Relaxed surfaces of Zr3CuAu5 (I4mm)

Miller indices refer to the conventional cell with roughly a = 3.5 Å, c = 26.0 Å. A slab's termination, or an adsorbate's site, needn't be the most stable one. Unless it was free, the lattice is the bulk crystal's, which may come from another functional.

A (110) slab (25 Au, 5 Cu and 15 Zr atoms, net moment 0.4 μB), relaxed in r2SCAN:
45
Lattice="5.0021 0 0 -2.5011 13.1338 0 0 0 25.0043" pbc="T T F"
Au 2.501 7.241 7.449
Zr 0 8.723 7.448
Zr 2.501 4.29 7.514
Au 0 5.751 7.475
Au 2.501 10.181 7.451
Au 0 11.743 7.477
Zr 2.501 13.103 7.549
Au -0.001 2.768 7.601
Cu 2.501 1.436 7.669
Zr 2.501 8.734 9.917
Zr 2.501 0.007 9.985
Zr 0 4.32 9.975
Au 2.501 5.769 10
Au 0 7.271 9.991
Au 0 10.188 9.99
Au 2.501 11.724 10.011
Cu 0 1.439 10.054
Au 2.502 2.791 10.059
Zr 0.001 0.005 12.502
Cu 2.502 1.457 12.502
Au 0.001 2.776 12.502
Zr 2.501 4.317 12.502
Au 0 5.792 12.502
Au 2.501 7.262 12.502
Zr 0 8.735 12.502
Au 2.501 10.197 12.502
Au 0 11.712 12.502
Au 2.502 2.791 14.945
Zr 2.501 0.007 15.019
Cu 0 1.439 14.95
Zr 0 4.32 15.03
Au 2.501 5.769 15.004
Au 0 7.271 15.014
Au 0 10.188 15.015
Au 2.501 11.724 14.993
Zr 2.501 8.734 15.088
Cu 2.501 1.436 17.335
Au -0.001 2.768 17.403
Zr 2.501 4.29 17.491
Au 0 5.751 17.529
Au 0 11.743 17.527
Zr 2.501 13.103 17.455
Au 2.501 7.241 17.555
Zr 0 8.723 17.556
Au 2.501 10.181 17.553

A (112) slab (25 Au, 5 Cu and 15 Zr atoms, net moment 0.3 μB), relaxed in r2SCAN with the first 17 atoms held:
45
Lattice="5.0021 0 0 0 13.3699 0 0 0 27.013" pbc="T T F"
Cu 0 0.031 11.335
Au 2.501 1.306 11.578
Zr 0 2.807 11.864
Au 2.501 4.271 12.142
Au 0 5.697 12.414
Zr 2.501 7.174 12.695
Au 0 8.634 12.973
Au 2.501 10.107 13.254
Zr 0 11.51 13.521
Cu 2.501 12.933 13.792
Au 0 0.838 14.035
Zr 2.501 2.34 14.32
Au 0 3.803 14.599
Au 2.501 5.229 14.871
Zr 0 6.706 15.152
Au 2.501 8.166 15.43
Au 0 9.639 15.711
Au 0 6.787 7.702
Zr 2.501 8.295 7.877
Au 0 9.692 7.871
Au 2.501 11.144 8.31
Zr 0 12.428 8.644
Cu 2.501 0.449 9.017
Au 0 1.775 9.191
Zr 2.501 3.241 9.403
Au 0 4.655 9.619
Au 2.501 6.128 9.709
Zr 0 7.611 10.249
Au 2.501 9.076 10.52
Au 0 10.586 10.798
Zr 2.501 11.964 11.043
Zr 2.501 11.03 15.985
Cu 0 12.44 16.185
Au 2.501 0.398 16.411
Zr 0 1.919 16.741
Au 2.501 3.376 17.251
Au 0 4.841 17.385
Zr 2.501 6.269 17.635
Au 0 7.656 17.913
Au 2.501 9.168 18.195
Zr 0 10.483 18.382
Cu 2.501 11.929 18.524
Au 0 13.17 18.9
Zr 2.501 1.232 19.073
Au 0 2.71 19.311

A (001) slab (5 Au, 1 Cu and 3 Zr atoms, net moment 0.4 μB), relaxed in r2SCAN with the first 3 atoms held:
9
Lattice="3.537 0 0 0 3.537 0 0 0 26.6818" pbc="T T F"
Au 1.769 1.769 11.989
Zr 0 0 13.417
Cu 1.769 1.769 14.866
Au 0 0 7.482
Zr 1.769 1.769 8.948
Au 0 0 10.477
Au 0 0 16.166
Zr 1.769 1.769 17.722
Au 0 0 19.169

A (114) slab (25 Au, 5 Cu and 15 Zr atoms, net moment 1.7 μB), relaxed in r2SCAN with the first 17 atoms held:
45
Lattice="5.0021 0 0 2.5011 14.0541 0 0 0 26.9091" pbc="T T F"
Au 5.002 13.961 11.323
Au 2.501 7.769 11.641
Zr 5.002 1.335 11.867
Au 5.002 9.17 12.175
Au 2.501 2.727 12.397
Zr 2.501 10.504 12.683
Au 5.002 4.084 12.914
Cu 5.002 11.858 13.198
Zr 2.501 5.489 13.449
Au 2.501 13.071 13.66
Au 5.002 6.879 13.978
Zr 2.501 0.445 14.204
Au 2.501 8.28 14.512
Au 5.002 1.837 14.735
Zr 5.002 9.614 15.02
Au 2.501 3.194 15.251
Cu 2.501 10.968 15.536
Au 5.002 11.137 7.644
Zr 2.501 12.357 8.161
Au 5.002 5.915 8.446
Cu 5.002 13.671 8.642
Zr 2.501 7.348 8.885
Au 5.002 0.842 9.079
Au 5.002 8.706 9.117
Zr 2.501 2.233 9.529
Au 2.501 10.069 9.716
Au 5.002 3.564 9.992
Au 2.501 4.99 10.374
Zr 5.002 11.351 10.35
Cu 2.501 12.696 10.915
Zr 5.002 6.353 11.117
Zr 5.002 4.618 15.777
Au 5.002 12.223 15.925
Au 2.501 5.961 16.481
Zr 2.501 13.663 16.541
Au 5.002 7.448 16.965
Au 2.501 0.91 17.241
Zr 2.501 8.691 17.31
Au 5.002 2.283 17.736
Cu 5.002 10.06 17.699
Zr 2.501 3.636 18.015
Au 2.501 11.212 18.308
Au 5.002 5.069 18.447
Zr 5.002 12.569 18.705
Au 2.501 13.955 19.244
